Relaxed structures: Cmce Bi2TeO6(010) on Pbca ZnAs(100)

2 cells of Bi2TeO6(010) on 1 of ZnAs(100), with [101] along [010]; the film is strained by −0.8% and −5.0% in the plane and +3.5% along its normal. The learned potential PET-MAD placed the film on the substrate, for up to three pairs of terminations. DFT then relaxed up to 6 Å on each side of the interface, with the rest of the substrate held and the rest of the film rigid, and the same atoms of each slab alone.

The interface (32 As, 24 Bi, 72 O, 12 Te and 32 Zn atoms), relaxed in r2SCAN+rVV10:
172
Lattice="7.2148 0 0 0 7.5307 0 0 0 61.44" pbc="T T F"
As 6.649 0.799 6.714
As 4.177 4.56 6.71
Zn 0.923 2.309 7.814
Zn 2.693 6.079 7.805
Zn 4.716 1.163 8.125
Zn 6.116 4.926 8.114
As 3.153 3.084 8.386
As 0.464 6.848 8.387
As 6.699 3.058 9.77
As 4.129 6.817 9.769
Zn 0.83 0.99 10.396
Zn 2.783 4.752 10.393
Zn 4.444 2.757 10.726
Zn 6.385 6.522 10.724
As 3.075 0.784 11.361
As 0.539 4.55 11.36
As 6.681 0.765 12.6
As 4.141 4.53 12.6
Zn 0.836 2.761 13.156
Zn 2.771 6.526 13.156
Zn 4.444 1.005 13.597
Zn 6.379 4.77 13.597
As 3.074 3.001 14.154
As 0.534 6.766 14.154
As 6.681 3.001 15.43
As 4.141 6.766 15.43
Zn 0.836 1.005 15.987
Zn 2.771 4.77 15.987
Zn 4.444 2.761 16.427
Zn 6.379 6.526 16.427
As 3.074 0.765 16.984
As 0.534 4.53 16.984
As 6.681 0.765 18.261
As 4.141 4.53 18.261
Zn 0.836 2.761 18.817
Zn 2.771 6.526 18.817
Zn 4.444 1.005 19.258
Zn 6.379 4.77 19.258
As 3.074 3.001 19.815
As 0.534 6.766 19.815
As 6.681 3.001 21.091
As 4.141 6.766 21.091
Zn 0.836 1.005 21.648
Zn 2.771 4.77 21.648
Zn 4.444 2.761 22.088
Zn 6.379 6.526 22.088
As 3.074 0.765 22.645
As 0.534 4.53 22.645
As 6.747 0.8 23.911
As 4.141 4.535 23.884
Zn 2.693 6.526 24.433
Zn 0.796 2.814 24.543
Zn 4.481 0.963 24.791
Zn 6.388 4.897 24.901
As 3.111 2.951 25.414
As 0.526 6.866 25.571
As 4.257 6.708 26.553
As 6.665 3.141 26.833
Zn 2.688 4.916 26.897
Zn 0.74 1.255 27.654
Zn 4.339 2.786 27.702
Zn 6.264 6.401 27.86
As 3.197 0.637 28.108
As 0.69 4.731 28.207
O 6.768 0.351 29.166
O 3.894 3.486 29.512
O 5.038 5.93 29.496
O 1.392 2.052 29.554
Bi 4.877 0.324 30.324
Bi 1.214 0.264 30.621
Bi 2.045 3.748 30.554
Bi 5.529 4.329 30.696
O 7.189 1.575 31.805
O 2.963 1.966 31.806
O 3.825 5.279 31.809
O 6.667 6.063 31.83
O 1.678 6.15 33.13
O 3.937 0.005 33.244
O 5.207 2.432 33.172
O 0.249 3.811 33.17
Te 3.429 1.886 33.628
Te 7.025 1.94 33.637
Te 3.483 5.676 33.636
Te 7.079 5.713 33.634
O 2.998 3.799 33.984
O 6.662 0.057 34.092
O 1.624 1.456 34.082
O 5.284 5.206 34.09
O 3.781 1.68 35.472
O 6.82 2.267 35.468
O 0.174 5.446 35.472
O 3.213 6.032 35.468
Bi 5.217 0.079 36.546
Bi 1.609 3.845 36.546
Bi 5.26 3.735 36.553
Bi 1.653 7.501 36.553
O 5.248 1.915 37.793
O 1.641 5.68 37.793
O 3.437 0.028 37.861
O 1.641 1.916 37.905
O 7.044 3.794 37.861
O 5.248 5.681 37.905
O 7.044 0.039 37.974
O 3.436 3.804 37.974
Bi 7.078 1.871 39.227
Bi 3.423 1.981 39.223
Bi 3.471 5.636 39.227
Bi 7.03 5.746 39.223
O 1.285 0.269 40.346
O 1.861 3.437 40.343
O 4.892 4.034 40.346
O 5.468 7.203 40.343
O 3.427 0.463 41.744
O 7.035 4.229 41.744
O 5.639 1.894 41.776
O 2.032 5.659 41.776
Te 1.629 0.022 42.172
Te 5.235 0.019 42.177
Te 1.627 3.784 42.177
Te 5.237 3.787 42.172
O 1.213 1.907 42.583
O 3.438 3.331 42.596
O 4.821 5.672 42.583
O 7.045 7.097 42.596
O 5.017 0.384 43.999
O 5.585 3.563 44.003
O 1.409 4.149 43.999
O 1.977 7.328 44.003
Bi 3.457 1.853 45.084
Bi 7.021 1.962 45.077
Bi 7.064 5.618 45.084
Bi 3.413 5.727 45.077
O 3.444 0.032 46.324
O 7.052 3.798 46.324
O 7.052 0.033 46.436
O 5.24 1.911 46.392
O 3.444 3.799 46.436
O 1.633 5.676 46.392
O 1.633 1.922 46.505
O 5.24 5.687 46.505
Bi 1.619 0.098 47.754
Bi 1.667 3.753 47.758
Bi 5.226 3.863 47.754
Bi 5.274 7.519 47.758
O 0.057 1.555 48.873
O 3.088 2.151 48.877
O 3.664 5.32 48.873
O 6.696 5.917 48.877
O 3.875 0.027 50.215
O 5.237 2.399 50.189
O 0.267 3.793 50.215
O 1.63 6.164 50.189
Te 3.452 1.903 50.708
Te 7.041 1.928 50.713
Te 3.433 5.693 50.713
Te 7.059 5.669 50.708
O 6.628 0.044 51.228
O 3.021 3.81 51.228
O 1.649 1.477 51.284
O 5.256 5.243 51.284
O 4.018 1.575 52.483
O 6.727 2.492 52.492
O 0.411 5.341 52.483
O 3.12 6.258 52.492
Bi 1.29 3.732 53.809
Bi 4.898 7.497 53.809
Bi 5.141 3.318 53.893
Bi 1.534 7.083 53.893
O 3.163 0.43 54.801
O 5.698 1.583 54.829
O 6.771 4.195 54.801
O 2.09 5.349 54.829

The strained slab of Cmce Bi2TeO6(010) alone (24 Bi, 72 O and 12 Te atoms), relaxed in r2SCAN+rVV10:
108
Lattice="7.2148 0 0 0 7.5307 0 0 0 38.4" pbc="T T F"
O 1.64 2.089 6.536
O 3.783 4.115 6.533
O 6.784 0.13 6.565
O 4.12 7.466 7.149
Bi 5.195 5.627 7.243
Bi 5.433 1.535 7.271
Bi 1.461 0.341 7.594
Bi 2.107 3.785 7.66
O 0.038 1.538 8.854
O 3.014 2.154 8.855
O 3.801 5.233 8.918
O 6.699 6.013 8.91
O 5.254 2.411 10.166
O 1.685 6.163 10.213
O 3.928 0.079 10.287
O 0.314 3.798 10.288
Te 3.465 1.957 10.7
Te 7.059 1.955 10.711
Te 3.498 5.744 10.706
Te 7.087 5.708 10.694
O 1.663 1.464 11.095
O 3.058 3.842 11.105
O 6.684 0.09 11.153
O 5.29 5.272 11.196
O 3.797 1.721 12.54
O 6.837 2.308 12.536
O 0.19 5.486 12.54
O 3.229 6.073 12.536
Bi 1.669 0.011 13.621
Bi 5.233 0.12 13.614
Bi 5.277 3.776 13.621
Bi 1.626 3.885 13.614
O 3.453 0.069 14.929
O 5.264 1.956 14.861
O 7.06 3.834 14.929
O 1.657 5.721 14.861
O 7.06 0.08 15.042
O 1.657 1.957 14.973
O 3.453 3.845 15.042
O 5.264 5.722 14.973
Bi 7.094 1.911 16.295
Bi 3.439 2.021 16.291
Bi 3.487 5.677 16.295
Bi 7.046 5.787 16.291
O 1.301 0.309 17.415
O 1.877 3.478 17.41
O 4.908 4.075 17.415
O 5.484 7.244 17.41
O 3.444 0.504 18.812
O 5.655 1.935 18.844
O 7.051 4.269 18.812
O 2.048 5.7 18.844
Te 1.646 0.063 19.241
Te 5.251 0.06 19.245
Te 1.644 3.825 19.245
Te 5.253 3.828 19.241
O 1.229 1.947 19.651
O 3.454 3.372 19.664
O 4.837 5.713 19.651
O 7.062 7.137 19.664
O 5.033 0.425 21.067
O 5.601 3.604 21.07
O 1.426 4.19 21.067
O 1.994 7.369 21.07
Bi 7.037 2.003 22.145
Bi 3.429 5.768 22.145
Bi 3.473 1.893 22.152
Bi 7.08 5.659 22.152
O 3.461 0.073 23.392
O 7.068 3.838 23.392
O 7.068 0.074 23.504
O 5.257 1.952 23.46
O 3.461 3.839 23.504
O 1.649 5.717 23.46
O 1.649 1.962 23.573
O 5.256 5.728 23.573
Bi 5.291 0.029 24.826
Bi 1.635 0.139 24.822
Bi 1.683 3.794 24.826
Bi 5.243 3.904 24.822
O 0.073 1.595 25.941
O 3.105 2.192 25.945
O 3.681 5.361 25.941
O 6.712 5.957 25.945
O 3.891 0.068 27.282
O 5.253 2.44 27.257
O 0.283 3.833 27.282
O 1.646 6.205 27.257
Te 3.468 1.944 27.776
Te 7.057 1.969 27.781
Te 3.45 5.734 27.781
Te 7.076 5.71 27.776
O 6.645 0.085 28.296
O 3.037 3.85 28.296
O 1.665 1.518 28.352
O 5.272 5.284 28.352
O 4.034 1.616 29.55
O 6.744 2.533 29.559
O 0.427 5.382 29.55
O 3.136 6.298 29.559
Bi 4.914 0.007 30.877
Bi 1.307 3.772 30.877
Bi 5.158 3.358 30.961
Bi 1.55 7.124 30.961
O 3.18 0.471 31.869
O 5.714 1.624 31.897
O 6.787 4.236 31.869
O 2.107 5.389 31.897
